Relaxed point defects in Y2O3 (P-3m1)

Each is one defect in a periodic cell, named by the atoms that it adds and removes. Nearby atoms may have rearranged, and its site needn't be the most stable one. Unless it was free, the lattice is the bulk crystal's, which may come from another functional.

One O vacancy (O41Y28, charge +2), loosely relaxed in r2SCAN:
69
Lattice="1.8278 -9.4975 0 -7.3112 -6.3317 -5.8466 9.139 -3.1658 -5.8466" pbc="T T T"
O 1.796 -11.564 -10.605
O 1.89 -18.043 -10.495
Y 3.679 -16.849 -10.427
Y 3.824 -10.717 -10.441
Y 1.716 -13.819 -10.321
O 3.62 -14.818 -9.741
O -0.083 -14.834 -9.58
O 0.136 -10.589 -8.177
O 3.521 -10.594 -8.157
O 1.847 -7.575 -8.188
O -1.623 -7.56 -8.12
O 5.289 -7.479 -8.127
O 1.86 -13.659 -8.018
O 5.372 -13.794 -7.889
O 7.176 -10.502 -7.88
O -1.661 -13.679 -7.811
Y 3.605 -14.961 -7.463
Y 0.113 -14.931 -7.365
Y 5.376 -11.643 -7.362
Y -1.749 -11.539 -7.372
Y 0.08 -8.552 -7.305
Y 3.616 -8.541 -7.299
Y 7.238 -8.384 -7.336
Y 1.82 -11.65 -7.202
Y -3.553 -8.418 -7.23
Y 5.361 -5.395 -7.23
Y -3.46 -14.642 -7.09
O 9.108 -13.629 -6.999
O 3.489 -6.556 -5.968
O 0.162 -6.521 -5.99
O -1.548 -9.503 -5.874
O 6.92 -6.629 -5.878
O -3.148 -6.463 -5.929
O 6.801 -12.529 -5.767
O -3.265 -12.368 -5.82
O -5.134 -9.702 -5.85
O 1.826 -9.498 -5.849
O 5.203 -9.493 -5.823
O 8.789 -9.297 -5.846
O 3.493 -12.476 -5.707
O 0.165 -12.441 -5.73
O -5.451 -5.367 -4.692
Y 7.112 -4.352 -4.606
Y -1.707 -13.598 -4.465
Y 7.206 -10.578 -4.466
Y 1.834 -7.346 -4.496
Y -3.583 -10.614 -4.361
Y 0.04 -10.455 -4.401
Y 3.574 -10.442 -4.397
Y 5.403 -7.457 -4.326
Y -1.719 -7.351 -4.335
Y 3.543 -4.063 -4.332
Y 0.049 -4.036 -4.234
O 5.314 -5.318 -3.886
O -3.521 -8.493 -3.82
O -1.719 -5.201 -3.808
O 1.796 -5.337 -3.68
O -1.633 -11.514 -3.567
O 5.274 -11.434 -3.575
O 1.809 -11.42 -3.508
O 0.135 -8.404 -3.54
O 3.518 -8.408 -3.519
O 3.738 -4.161 -2.118
O 0.035 -4.179 -1.956
Y 1.941 -5.177 -1.376
Y -0.173 -8.281 -1.257
Y -0.022 -2.147 -1.268
O 1.765 -0.951 -1.193
O 1.856 -7.433 -1.09

One Y vacancy (O42Y27, charge -3), loosely relaxed in r2SCAN:
69
Lattice="1.8278 -9.4975 0 -7.3112 -6.3317 -5.8466 9.139 -3.1658 -5.8466" pbc="T T T"
Y 1.851 -13.828 -10.222
Y 0.121 -10.47 -10.211
Y 3.6 -10.503 -10.235
O -0.042 -14.753 -9.609
O 1.848 -11.698 -9.604
O 3.674 -14.734 -9.541
O 3.644 -8.471 -9.543
O -0.007 -8.433 -9.533
O -1.897 -13.704 -7.952
O 7.322 -10.574 -7.99
O 1.791 -13.778 -7.877
O 5.542 -13.687 -7.896
O 3.649 -10.605 -7.908
O 0.068 -10.547 -7.883
O -1.884 -7.351 -7.908
O 5.438 -7.316 -7.897
Y 3.687 -14.71 -7.354
Y -3.673 -8.457 -7.351
Y 3.691 -8.486 -7.357
Y -0.067 -14.749 -7.283
Y 1.832 -11.659 -7.282
Y -1.824 -11.585 -7.312
Y 5.504 -11.588 -7.343
Y -0.066 -8.441 -7.349
Y 7.284 -8.434 -7.312
Y 5.55 -5.233 -7.284
O 1.825 -7.374 -7.006
O -0.013 -12.66 -5.871
O 3.678 -12.71 -5.892
O 7.416 -12.6 -5.887
O -3.424 -12.461 -5.919
O -5.475 -9.594 -5.931
O -1.816 -9.463 -5.944
O 5.449 -9.481 -5.949
O 8.858 -9.388 -5.924
O -3.757 -6.3 -5.885
O 7.326 -6.338 -5.921
O 1.867 -9.788 -5.765
O -0.305 -6.223 -5.762
O 3.912 -6.147 -5.763
Y 1.835 -7.404 -4.605
Y -1.973 -13.669 -4.366
Y -3.683 -10.614 -4.401
Y 0.06 -10.571 -4.401
Y 3.642 -10.573 -4.424
Y 7.415 -10.533 -4.396
Y -1.852 -7.362 -4.417
Y 5.479 -7.317 -4.401
Y -0.061 -4.301 -4.392
Y 3.692 -4.243 -4.418
O 5.524 -11.597 -3.858
O 0.037 -8.415 -3.868
O 3.623 -8.423 -3.863
O 1.834 -5.347 -3.864
O 1.845 -11.692 -3.768
O -1.795 -11.56 -3.761
O -3.688 -8.455 -3.843
O -1.952 -5.246 -3.763
O 5.582 -5.208 -3.767
O 3.631 -4.217 -2.151
O 3.673 -10.55 -2.14
O 0.057 -10.502 -2.112
O 0.021 -4.301 -2.119
O 1.832 -7.4 -1.983
Y 0.013 -2.154 -1.466
Y 3.626 -8.464 -1.427
Y 0.007 -8.413 -1.434
Y 1.849 -5.304 -1.432
O 0.064 -0.327 -0.071

One interstitial O atom (O43Y28, charge -1, atomic moments summing to 0.9 μB), loosely relaxed in r2SCAN:
71
Lattice="1.8278 -9.4975 0 -7.3112 -6.3317 -5.8466 9.139 -3.1658 -5.8466" pbc="T T T"
Y 3.555 -16.843 -10.252
Y 1.821 -13.69 -10.265
Y 0.022 -10.561 -10.235
Y 3.718 -10.504 -10.222
O 3.506 -8.355 -9.692
O 0.002 -14.783 -9.647
O 3.639 -14.766 -9.617
O 1.872 -11.585 -9.645
O -0.03 -8.447 -9.605
O 5.484 -9.497 -8.78
O -1.815 -13.716 -7.927
O 1.817 -13.717 -7.947
O 5.475 -13.684 -7.91
O 0.004 -10.558 -7.926
O 3.613 -10.57 -7.923
O 7.468 -10.635 -7.875
O -1.843 -7.387 -7.905
O 1.817 -7.377 -7.87
O 5.494 -7.222 -7.808
Y 5.521 -11.522 -7.415
Y 3.713 -8.431 -7.383
Y 0.011 -14.771 -7.304
Y 3.653 -14.754 -7.309
Y -1.831 -11.603 -7.308
Y 1.805 -11.626 -7.302
Y -3.666 -8.456 -7.309
Y -0.008 -8.45 -7.287
Y 7.257 -8.486 -7.343
Y 5.482 -5.167 -7.285
O 0.063 -12.666 -5.875
O -3.678 -12.632 -5.898
O -1.801 -9.552 -5.902
O -5.522 -9.541 -5.926
O 1.843 -9.537 -5.852
O 5.514 -9.513 -5.855
O -3.679 -6.313 -5.861
O -0.008 -6.289 -5.868
O 3.599 -12.656 -5.845
O 7.336 -12.689 -5.823
O 9.172 -9.502 -5.835
O 3.635 -6.278 -5.82
O 7.361 -6.287 -5.795
Y -3.65 -10.659 -4.435
Y 0.008 -10.57 -4.412
Y 3.65 -10.553 -4.415
Y 7.297 -10.563 -4.405
Y 1.842 -7.377 -4.434
Y 5.499 -7.372 -4.41
Y 0.03 -4.2 -4.417
Y 3.667 -4.222 -4.413
Y -1.858 -13.802 -4.304
Y -1.878 -7.393 -4.336
O -3.657 -8.604 -3.911
O 0.017 -8.45 -3.85
O -1.814 -11.639 -3.809
O 1.844 -11.607 -3.772
O 5.476 -11.608 -3.791
O 3.676 -8.439 -3.812
O -1.778 -5.255 -3.796
O 1.832 -5.268 -3.796
O 5.49 -5.276 -3.782
O 0.022 -10.558 -2.102
O 3.66 -10.54 -2.07
O 1.862 -7.379 -2.115
O -0.035 -4.24 -2.075
O 3.657 -4.219 -2.095
Y 0.106 -8.481 -1.469
Y 3.675 -8.428 -1.467
Y 1.815 -5.265 -1.485
Y 0.012 -2.136 -1.455
O 1.798 -9.488 -0.037

One interstitial Y atom (O42Y29, charge +3), relaxed in r2SCAN:
71
Lattice="1.8278 -9.4975 0 -7.3112 -6.3317 -5.8466 9.139 -3.1658 -5.8466" pbc="T T T"
Y 3.594 -16.669 -10.784
Y 1.834 -13.64 -10.201
O 3.418 -8.589 -10.1
O 0.201 -8.595 -10.007
O 1.831 -11.427 -9.88
O 3.59 -14.858 -9.649
O 5.242 -11.576 -9.607
O 0.082 -14.756 -9.521
Y 1.835 -9.506 -8.792
O 5.395 -13.737 -8.016
O 5.28 -7.482 -7.987
O 1.89 -13.62 -7.884
O -1.571 -7.42 -7.942
O -1.775 -13.674 -7.803
O 7.172 -10.592 -7.845
O 1.83 -7.572 -7.714
O 3.451 -10.404 -7.561
O 0.248 -10.414 -7.49
Y 5.333 -5.345 -7.455
Y -3.431 -8.445 -7.443
Y 3.644 -14.854 -7.342
Y 0.062 -14.77 -7.257
Y 5.322 -11.649 -7.322
Y -1.705 -11.538 -7.304
Y 7.23 -8.441 -7.266
Y 1.888 -11.807 -6.741
Y -0.056 -8.324 -6.678
Y 3.754 -8.333 -6.71
O 7.252 -12.827 -5.997
O -3.705 -12.541 -5.919
O -5.468 -9.597 -5.936
O -3.53 -6.427 -5.909
O 7.216 -6.435 -5.89
O 0.042 -12.773 -5.771
O 3.779 -12.718 -5.836
O -1.92 -9.419 -5.786
O 9.019 -9.421 -5.846
O 0.007 -6.244 -5.759
O 3.723 -6.239 -5.808
O 5.527 -9.344 -5.695
O 1.872 -9.32 -5.478
Y -5.403 -7.518 -5.039
Y 7.197 -4.341 -4.99
Y -1.943 -13.792 -4.395
Y -3.716 -10.561 -4.437
Y 7.474 -10.512 -4.376
Y 3.735 -4.221 -4.43
Y -0.031 -10.595 -4.342
Y 3.774 -10.507 -4.289
Y -2.033 -7.388 -4.251
Y -0.061 -4.36 -4.298
Y 1.815 -7.367 -4.192
Y 5.622 -7.331 -4.237
O -1.887 -11.661 -3.882
O 1.892 -11.641 -3.927
O 5.629 -11.569 -3.841
O -0.108 -8.417 -3.806
O 1.879 -5.236 -3.761
O 3.72 -8.354 -3.712
O -1.936 -5.299 -3.721
O 5.677 -5.196 -3.714
O -0.078 -10.65 -2.128
O -0.054 -4.252 -2.086
O 3.773 -4.2 -2.129
O 3.775 -10.584 -2.024
O 1.76 -7.341 -1.92
Y 0.01 -2.123 -1.655
Y -0.108 -8.493 -1.549
Y 3.668 -8.398 -1.497
Y 1.891 -5.13 -1.547
O 1.774 -9.666 -0.396

One interstitial Y atom (O42Y29, charge +4, atomic moments summing to 0.9 μB), loosely relaxed in r2SCAN:
71
Lattice="1.8278 -9.4975 0 -7.3112 -6.3317 -5.8466 9.139 -3.1658 -5.8466" pbc="T T T"
Y 3.603 -16.613 -10.766
Y 1.833 -13.641 -10.214
O 3.397 -8.618 -10.242
O 0.224 -8.6 -10.111
O 1.814 -11.393 -10.024
O 3.599 -14.83 -9.638
O 0.079 -14.762 -9.542
Y 1.839 -9.514 -8.864
O 5.398 -13.742 -7.994
O 5.239 -7.496 -8.012
O -1.543 -7.442 -7.973
O 1.888 -13.575 -7.911
O 7.152 -10.574 -7.871
O -1.744 -13.663 -7.821
O 1.841 -7.588 -7.777
O 0.252 -10.4 -7.581
O 3.439 -10.415 -7.643
Y -3.416 -8.446 -7.431
Y 5.33 -5.359 -7.43
Y 3.63 -14.851 -7.34
Y 0.086 -14.772 -7.278
Y -3.567 -14.704 -7.297
Y 5.316 -11.644 -7.307
Y -1.697 -11.526 -7.298
Y 7.202 -8.441 -7.277
Y 1.866 -11.77 -6.735
Y 3.738 -8.368 -6.717
Y -0.034 -8.334 -6.691
O 7.193 -12.757 -5.97
O -3.642 -12.527 -5.902
O -5.481 -9.638 -5.922
O 9.025 -9.416 -5.873
O -3.487 -6.421 -5.933
O 7.185 -6.433 -5.934
O 0.024 -12.737 -5.764
O 3.737 -12.707 -5.798
O -1.893 -9.431 -5.781
O 3.707 -6.276 -5.782
O 0.029 -6.233 -5.793
O 5.52 -9.396 -5.714
O 1.876 -9.38 -5.488
Y -5.331 -7.568 -5.044
Y 7.107 -4.349 -4.99
Y -1.911 -13.764 -4.418
Y -3.678 -10.561 -4.423
Y 7.434 -10.518 -4.399
Y 3.692 -4.217 -4.423
Y -0.004 -10.567 -4.275
Y -2.003 -7.375 -4.274
Y -0.044 -4.36 -4.315
Y 3.728 -10.525 -4.231
Y 1.848 -7.386 -4.176
Y 5.599 -7.348 -4.248
O 1.869 -11.661 -3.834
O -1.844 -11.643 -3.821
O 5.591 -11.557 -3.796
O -3.858 -8.423 -3.767
O -0.089 -8.388 -3.78
O 3.735 -8.386 -3.674
O -1.929 -5.285 -3.728
O 1.873 -5.266 -3.737
O 5.635 -5.209 -3.727
O -0.052 -4.29 -2.089
O 3.768 -4.197 -2.127
O -0.039 -10.591 -2.014
O 3.719 -10.589 -1.911
O 1.798 -7.373 -1.882
Y -0.011 -2.225 -1.584
Y -0.148 -8.405 -1.513
Y 1.902 -5.149 -1.533
O 1.746 -9.603 -0.335

One interstitial Y atom (O42Y29, charge +2, atomic moments summing to 0.9 μB), loosely relaxed in r2SCAN:
71
Lattice="1.8278 -9.4975 0 -7.3112 -6.3317 -5.8466 9.139 -3.1658 -5.8466" pbc="T T T"
Y 3.613 -16.645 -10.691
Y 1.818 -13.656 -10.214
O 3.457 -8.523 -10.123
O 0.162 -8.577 -9.97
O 1.767 -11.496 -9.819
O 3.602 -14.803 -9.638
O 5.3 -11.584 -9.583
O 0.052 -14.755 -9.534
Y 1.841 -9.506 -8.799
O 5.425 -13.738 -8.001
O 5.318 -7.474 -8.001
O -1.625 -7.413 -7.966
O 1.877 -13.672 -7.893
O -1.802 -13.681 -7.788
O 7.203 -10.593 -7.832
O 1.901 -7.502 -7.787
O 3.491 -10.421 -7.596
O 0.212 -10.482 -7.489
Y 5.368 -5.345 -7.452
Y -3.486 -8.422 -7.41
Y 0.04 -14.783 -7.259
Y 3.66 -14.84 -7.329
Y 5.353 -11.65 -7.315
Y -1.745 -11.538 -7.286
Y 7.24 -8.443 -7.275
Y 1.868 -11.829 -6.831
Y -0.026 -8.338 -6.841
Y 3.762 -8.322 -6.763
O 7.256 -12.829 -5.977
O -3.721 -12.488 -5.916
O -5.478 -9.576 -5.932
O -3.528 -6.433 -5.913
O 7.19 -6.418 -5.905
O 0.057 -12.819 -5.773
O 3.76 -12.733 -5.847
O -1.912 -9.415 -5.782
O 9.037 -9.404 -5.833
O 0.016 -6.268 -5.763
O 3.744 -6.257 -5.793
O 5.522 -9.342 -5.713
O 1.87 -9.293 -5.546
Y -5.426 -7.509 -4.885
Y 7.187 -4.353 -4.931
Y -1.903 -13.792 -4.415
Y -0.02 -10.567 -4.367
Y -3.694 -10.547 -4.435
Y 7.445 -10.511 -4.383
Y 3.722 -4.218 -4.42
Y 3.75 -10.505 -4.317
Y -1.975 -7.409 -4.284
Y -0.053 -4.351 -4.317
Y 1.805 -7.375 -4.212
Y 5.585 -7.334 -4.237
O -1.862 -11.656 -3.895
O 1.879 -11.629 -3.93
O 5.598 -11.566 -3.852
O -0.078 -8.43 -3.755
O 1.875 -5.247 -3.756
O 3.701 -8.366 -3.704
O -1.912 -5.32 -3.722
O 5.634 -5.207 -3.701
O -0.063 -10.639 -2.135
O 3.744 -10.571 -2.07
O -0.052 -4.241 -2.089
O 3.75 -4.177 -2.128
O 1.773 -7.352 -1.914
Y 0.016 -2.114 -1.633
Y -0.084 -8.497 -1.515
Y 3.655 -8.425 -1.467
Y 1.885 -5.137 -1.527
O 1.769 -9.691 -0.331

O in place of one Y atom (O43Y27, charge +1, atomic moments summing to 1.7 μB), loosely relaxed in r2SCAN:
70
Lattice="1.8278 -9.4975 0 -7.3112 -6.3317 -5.8466 9.139 -3.1658 -5.8466" pbc="T T T"
Y 3.577 -10.656 -10.277
Y 1.794 -13.822 -10.249
O 3.709 -8.507 -9.655
O 0.329 -8.261 -9.67
O -0.061 -14.77 -9.58
O 1.797 -11.718 -9.595
O 3.336 -17.066 -9.539
O 3.669 -14.725 -9.534
O 1.739 -7.45 -8.113
O -0.028 -10.455 -8.044
O -1.752 -7.451 -8.007
O 5.443 -7.417 -7.968
O 1.803 -13.759 -7.854
O -1.859 -13.743 -7.892
O 3.605 -10.555 -7.922
O 7.263 -10.558 -7.921
O 5.516 -13.714 -7.811
Y -1.815 -11.618 -7.356
Y -0.032 -14.826 -7.311
Y 1.753 -11.622 -7.317
Y 5.435 -11.591 -7.318
Y 3.672 -8.467 -7.28
Y -3.64 -8.422 -7.334
Y 7.324 -8.429 -7.349
Y 5.508 -5.32 -7.302
Y 3.654 -14.738 -7.244
Y -0.088 -8.495 -7.078
O 3.652 -12.7 -5.852
O -3.455 -12.505 -5.888
O -0.031 -12.546 -5.896
O 1.778 -9.424 -5.878
O 8.865 -9.368 -5.892
O 3.515 -6.481 -5.939
O -3.612 -6.391 -5.902
O 0.093 -6.419 -5.88
O 7.289 -6.339 -5.876
O -5.481 -9.563 -5.849
O -1.79 -9.463 -5.833
O 5.415 -9.479 -5.849
O 7.48 -12.556 -5.71
Y -1.83 -13.649 -4.455
Y 7.308 -10.496 -4.462
Y 7.359 -4.293 -4.486
Y -3.643 -10.601 -4.399
Y 3.647 -10.544 -4.381
Y 5.43 -7.43 -4.371
Y 0.039 -4.216 -4.394
Y 3.656 -4.189 -4.37
Y -0.004 -10.538 -4.328
Y -1.879 -7.39 -4.344
Y 1.815 -7.383 -4.336
O 5.47 -5.312 -3.876
O -1.826 -5.246 -3.875
O 1.824 -11.603 -3.809
O 5.487 -11.577 -3.83
O -3.697 -8.482 -3.777
O 1.859 -5.278 -3.765
O -1.814 -11.597 -3.722
O 3.613 -8.458 -3.724
O -0.021 -8.419 -3.739
O 3.674 -10.565 -2.083
O 0.021 -4.237 -2.116
O 3.67 -4.193 -2.096
O -0.013 -10.539 -2.037
O 1.82 -7.378 -1.958
Y 0.012 -2.124 -1.482
Y 3.619 -8.465 -1.379
Y -0.013 -8.414 -1.382
Y 1.85 -5.267 -1.395
O 0.037 -0.299 -0.023

O in place of one Y atom (O43Y27, charge -1), loosely relaxed in r2SCAN:
70
Lattice="1.8278 -9.4975 0 -7.3112 -6.3317 -5.8466 9.139 -3.1658 -5.8466" pbc="T T T"
Y 1.89 -13.855 -10.293
Y 3.56 -10.455 -10.275
Y 0.11 -10.503 -10.212
O 3.881 -16.744 -9.943
O 1.873 -11.727 -9.652
O 0.02 -14.722 -9.622
O 3.957 -15.339 -9.486
O -0.209 -8.511 -9.519
O 3.234 -8.017 -9.477
O 3.686 -10.4 -8.056
O 2.015 -13.819 -8.017
O -1.842 -13.731 -7.957
O 5.449 -13.703 -8.036
O 7.298 -10.568 -8.016
O 5.363 -7.381 -7.954
O 0.119 -10.568 -7.874
O -1.943 -7.286 -7.813
Y 5.472 -11.597 -7.417
Y -3.654 -8.515 -7.375
Y -0.121 -8.455 -7.356
Y 0.069 -14.662 -7.329
Y -1.794 -11.601 -7.348
Y 1.928 -11.637 -7.333
Y 7.266 -8.429 -7.325
Y 5.501 -5.243 -7.348
Y 3.755 -14.763 -7.139
Y 3.649 -8.429 -7.121
O 1.741 -7.41 -6.878
O 3.752 -12.61 -5.959
O 7.295 -12.636 -5.961
O -3.383 -12.49 -5.955
O -1.875 -9.525 -5.983
O 0.103 -12.682 -5.914
O 5.459 -9.476 -5.893
O 8.87 -9.409 -5.92
O 7.32 -6.37 -5.941
O 1.982 -9.853 -5.774
O -5.473 -9.839 -5.793
O -0.338 -6.114 -5.764
O 3.919 -6.142 -5.838
O -3.97 -6.117 -5.666
Y -3.591 -10.603 -4.494
Y 1.804 -7.414 -4.474
Y -1.957 -13.643 -4.399
Y 0.107 -10.575 -4.431
Y 3.662 -10.592 -4.372
Y 7.335 -10.503 -4.41
Y -1.878 -7.306 -4.43
Y 5.512 -7.332 -4.39
Y -0.085 -4.274 -4.366
Y 3.742 -4.219 -4.427
O 1.844 -5.307 -3.964
O -3.721 -8.438 -3.944
O -0.024 -8.429 -3.937
O 3.645 -8.425 -3.87
O -1.744 -11.56 -3.807
O 5.526 -11.61 -3.797
O 5.587 -5.231 -3.778
O 1.857 -11.672 -3.725
O -1.959 -5.211 -3.746
O 3.629 -4.255 -2.168
O 0.034 -10.494 -2.116
O 1.799 -7.423 -2.058
O 0.026 -4.295 -2.102
O 3.681 -10.575 -2.029
Y 1.841 -5.328 -1.468
Y -0.044 -2.14 -1.465
Y -0.036 -8.415 -1.419
Y 3.646 -8.431 -1.437
O 0.02 -0.302 -0.029

O in place of one Y atom (O43Y27, charge -3), loosely relaxed in r2SCAN:
70
Lattice="1.8278 -9.4975 0 -7.3112 -6.3317 -5.8466 9.139 -3.1658 -5.8466" pbc="T T T"
Y 1.871 -13.808 -10.209
Y 0.113 -10.422 -10.178
Y 3.557 -10.426 -10.207
O -0.029 -14.761 -9.604
O 1.829 -11.674 -9.575
O 3.677 -14.702 -9.46
O -0.011 -8.396 -9.467
O 3.601 -8.428 -9.446
O 7.316 -10.623 -7.973
O -1.93 -13.69 -7.912
O 3.622 -10.573 -7.866
O -1.96 -7.358 -7.902
O 1.759 -13.762 -7.844
O 5.539 -13.67 -7.787
O 0.045 -10.507 -7.815
O 5.44 -7.343 -7.816
Y -0.106 -14.757 -7.275
Y 3.65 -14.695 -7.292
Y -1.796 -11.563 -7.323
Y 1.82 -11.641 -7.262
Y 5.466 -11.553 -7.292
Y -3.707 -8.543 -7.329
Y 3.649 -8.471 -7.271
Y 7.269 -8.485 -7.275
Y -0.12 -8.387 -7.29
Y 5.564 -5.24 -7.225
O 1.785 -7.352 -6.947
O -4.177 -12.993 -6.253
O 8.889 -9.408 -5.953
O 3.643 -12.681 -5.88
O -5.545 -9.651 -5.922
O 5.484 -9.549 -5.922
O -1.941 -9.448 -5.942
O 7.33 -6.354 -5.885
O -0.01 -12.654 -5.831
O 7.494 -12.633 -5.824
O -3.841 -6.316 -5.843
O -0.415 -6.227 -5.797
O 1.899 -9.785 -5.725
O 3.94 -6.193 -5.719
O -3.091 -12.28 -5.557
Y 1.817 -7.485 -4.539
Y 3.638 -10.653 -4.421
Y 0.049 -10.615 -4.384
Y 7.396 -10.548 -4.366
Y -1.903 -7.385 -4.418
Y 5.499 -7.318 -4.375
Y -0.127 -4.308 -4.418
Y 3.683 -4.296 -4.396
Y -1.956 -13.718 -4.227
Y -3.699 -10.529 -4.247
O -0.047 -8.468 -3.979
O 5.534 -11.671 -3.855
O 3.669 -8.487 -3.878
O 1.776 -5.356 -3.938
O 1.821 -11.716 -3.764
O -3.757 -8.403 -3.774
O -1.794 -11.552 -3.66
O -1.969 -5.301 -3.724
O 5.6 -5.205 -3.742
O 3.654 -10.663 -2.154
O 1.734 -7.493 -2.2
O -0.077 -4.295 -2.159
O 0.063 -10.513 -2.102
O 3.584 -4.316 -2.127
Y 3.579 -8.557 -1.538
Y 1.703 -5.356 -1.541
Y -0.013 -8.45 -1.405
Y -0.012 -2.189 -1.442
O 0.036 -0.317 -0.072

O in place of one Y atom (O43Y27, charge -5), loosely relaxed in r2SCAN:
70
Lattice="1.8278 -9.4975 0 -7.3112 -6.3317 -5.8466 9.139 -3.1658 -5.8466" pbc="T T T"
Y 1.894 -13.896 -10.23
Y 3.531 -10.481 -10.172
Y 0.209 -10.5 -10.146
O -0.264 -8.473 -9.77
O 3.855 -8.417 -9.844
O 1.888 -11.837 -9.665
O -0.056 -14.649 -9.588
O 3.648 -14.85 -9.471
O 1.811 -9.467 -8.67
O 5.487 -13.695 -7.953
O 7.364 -10.551 -8.016
O -1.788 -7.297 -7.962
O -1.941 -13.704 -7.918
O 3.849 -10.612 -7.859
O 5.376 -7.286 -7.944
O 1.801 -13.681 -7.836
O -0.103 -10.696 -7.783
Y 3.483 -8.466 -7.657
Y 0.087 -8.516 -7.605
Y 5.605 -11.628 -7.354
Y 1.874 -11.476 -7.387
Y -0.042 -14.709 -7.281
Y 3.648 -14.639 -7.277
Y -1.947 -11.578 -7.33
Y -3.584 -8.374 -7.342
Y 7.228 -8.405 -7.328
Y 5.51 -5.203 -7.286
Y -3.693 -14.803 -7.174
O 1.782 -7.274 -6.933
O 7.261 -12.631 -6.004
O -1.871 -9.415 -5.972
O -3.608 -6.372 -5.986
O 7.269 -6.306 -5.969
O -3.509 -12.401 -5.921
O -5.527 -9.708 -5.89
O 5.564 -9.436 -5.868
O 8.841 -9.358 -5.94
O -0.044 -12.689 -5.766
O 3.716 -12.669 -5.836
O 1.871 -9.757 -5.759
O 3.885 -6.063 -5.759
O -0.301 -6.093 -5.735
Y 1.83 -7.383 -4.639
Y -1.843 -7.345 -4.474
Y -1.818 -13.547 -4.409
Y -3.757 -10.609 -4.404
Y 0.053 -10.512 -4.448
Y 3.634 -10.53 -4.436
Y 7.272 -10.405 -4.44
Y 5.437 -7.288 -4.432
Y -0.064 -4.255 -4.401
Y 3.686 -4.187 -4.426
O -3.684 -8.444 -3.888
O 0.046 -8.384 -3.891
O 1.835 -11.635 -3.755
O -1.808 -11.46 -3.777
O 5.497 -11.542 -3.824
O 3.605 -8.397 -3.848
O 1.827 -5.337 -3.85
O 5.556 -5.193 -3.784
O -1.937 -5.239 -3.733
O 3.58 -4.155 -2.171
O 0.043 -10.468 -2.118
O 3.67 -10.538 -2.101
O -0.011 -4.265 -2.129
O 1.828 -7.412 -1.928
Y 1.819 -5.284 -1.454
Y -0.006 -2.137 -1.465
Y 0.001 -8.401 -1.364
O 0.043 -0.325 -0.075

O in place of one Y atom (O43Y27, charge -2, atomic moments summing to 0.9 μB), loosely relaxed in r2SCAN:
70
Lattice="1.8278 -9.4975 0 -7.3112 -6.3317 -5.8466 9.139 -3.1658 -5.8466" pbc="T T T"
Y 1.678 -13.744 -10.364
O 3.626 -14.97 -10.34
Y 3.577 -10.574 -10.275
Y 0.096 -10.413 -10.208
O -0.076 -14.755 -9.641
O 1.777 -11.702 -9.633
O 3.535 -8.564 -9.496
O -0.022 -8.38 -9.507
O 4.309 -15.641 -9.356
O 1.994 -13.91 -8.098
O 5.432 -13.759 -8.059
O -1.839 -13.715 -8.003
O 3.678 -10.718 -7.979
O 7.32 -10.612 -8.049
O 0.095 -10.541 -7.881
O 5.333 -7.366 -7.831
O -1.885 -7.344 -7.819
Y 5.52 -11.654 -7.381
Y 0.022 -14.72 -7.318
Y 1.86 -11.729 -7.326
Y -1.786 -11.611 -7.331
Y 3.615 -8.627 -7.314
Y -0.06 -8.453 -7.328
Y 7.214 -8.483 -7.336
Y -3.708 -8.429 -7.321
Y 5.489 -5.252 -7.315
Y 3.728 -14.771 -7.09
O 1.817 -7.44 -6.875
O 0.152 -12.707 -5.963
O -3.328 -12.607 -5.965
O 5.434 -9.608 -5.966
O 8.792 -9.448 -5.957
O 3.714 -12.763 -5.865
O 7.346 -12.606 -5.898
O -1.824 -9.558 -5.906
O -5.547 -9.507 -5.919
O 7.271 -6.377 -5.888
O 1.956 -9.907 -5.819
O -3.797 -6.261 -5.837
O -0.255 -6.114 -5.761
O 3.844 -6.013 -5.754
Y -3.504 -10.595 -4.521
Y 1.831 -7.378 -4.492
Y 0.097 -10.592 -4.432
Y 3.663 -10.576 -4.411
Y 7.371 -10.534 -4.393
Y -1.847 -7.334 -4.446
Y 5.46 -7.277 -4.426
Y -2.094 -13.756 -4.329
Y -0.096 -4.281 -4.337
Y 3.675 -4.213 -4.333
O 0.034 -8.438 -3.952
O -3.65 -8.485 -3.932
O 3.642 -8.409 -3.904
O -1.741 -11.628 -3.797
O 5.521 -11.594 -3.767
O 1.809 -5.312 -3.8
O 1.861 -11.684 -3.726
O -2.002 -5.235 -3.747
O 5.571 -5.184 -3.746
O 0.002 -10.509 -2.127
O 3.658 -10.504 -2.113
O -0.035 -4.297 -2.053
O 1.82 -7.398 -2.017
O 3.614 -4.227 -2.046
Y -0.005 -2.114 -1.472
Y 0.004 -8.428 -1.413
Y 3.669 -8.405 -1.42
Y 1.8 -5.308 -1.393
O -0.038 -0.287 -0.071
